Relaxed structures: Cmce Ga(001) on P42/mnm IrO2(110)

6 cells of Ga(001) on 5 of IrO2(110), with [100] along [1-1-2]; the film is strained by +0.1% and −1.5% in the plane and +0.7% along its normal. The learned potential PET-MAD placed the film on the substrate, for up to three pairs of terminations. DFT then relaxed up to 6 Å on each side of the interface, with the rest of the substrate held and the rest of the film rigid, and the same atoms of each slab alone.

The strained slab of Cmce Ga(001) alone (Ga72), relaxed in r2SCAN+rVV10:
72
Lattice="-6.3177 6.3217 0 -9.4765 -6.3217 0 0 0 25.6" pbc="T T F"
Ga -10.155 -4.908 7.043
Ga -5.944 -3.852 7.042
Ga -13.313 -1.747 7.043
Ga -9.103 -0.692 7.042
Ga -4.892 0.362 7.043
Ga -8.051 3.523 7.043
Ga -10.934 -2.397 7.06
Ga -6.724 -1.342 7.058
Ga -2.513 -0.288 7.059
Ga -14.093 0.764 7.06
Ga -9.883 1.818 7.058
Ga -5.671 2.873 7.059
Ga -9.462 -3.194 9.067
Ga -5.253 -2.138 9.067
Ga -12.621 -0.034 9.068
Ga -8.412 1.023 9.067
Ga -4.2 2.076 9.067
Ga -7.359 5.237 9.067
Ga -8.831 -5.735 9.665
Ga -11.99 -2.574 9.665
Ga -7.78 -1.517 9.664
Ga -3.568 -0.465 9.665
Ga -10.939 1.644 9.664
Ga -6.727 2.696 9.665
Ga -10.499 -4.302 11.257
Ga -6.288 -3.248 11.257
Ga -13.658 -1.142 11.257
Ga -9.447 -0.087 11.257
Ga -5.235 0.966 11.257
Ga -8.393 4.127 11.257
Ga -7.932 -4.883 12.064
Ga -11.091 -1.722 12.064
Ga -6.879 -0.668 12.064
Ga -2.667 0.386 12.064
Ga -10.038 2.493 12.064
Ga -5.826 3.546 12.064
Ga -9.512 -3.301 13.541
Ga -5.3 -2.247 13.541
Ga -12.67 -0.14 13.541
Ga -8.459 0.914 13.541
Ga -4.247 1.968 13.541
Ga -7.406 5.128 13.541
Ga -8.901 -5.878 14.286
Ga -12.059 -2.717 14.286
Ga -7.848 -1.663 14.286
Ga -3.636 -0.61 14.286
Ga -11.006 1.498 14.286
Ga -6.795 2.551 14.286
Ga -10.413 -4.137 15.918
Ga -6.201 -3.084 15.918
Ga -13.572 -0.976 15.918
Ga -9.36 0.077 15.918
Ga -5.148 1.131 15.918
Ga -8.307 4.292 15.918
Ga -7.917 -4.755 16.481
Ga -11.076 -1.594 16.481
Ga -6.864 -0.54 16.481
Ga -2.652 0.513 16.481
Ga -10.023 2.621 16.481
Ga -5.811 3.674 16.481
Ga -9.34 -3.934 18.511
Ga -11.713 -3.298 18.469
Ga -5.128 -2.88 18.511
Ga -7.502 -2.244 18.469
Ga -3.29 -1.191 18.469
Ga -12.499 -0.773 18.511
Ga -14.872 -0.137 18.469
Ga -8.287 0.281 18.511
Ga -10.66 0.916 18.469
Ga -4.075 1.334 18.511
Ga -6.449 1.97 18.469
Ga -7.234 4.495 18.511
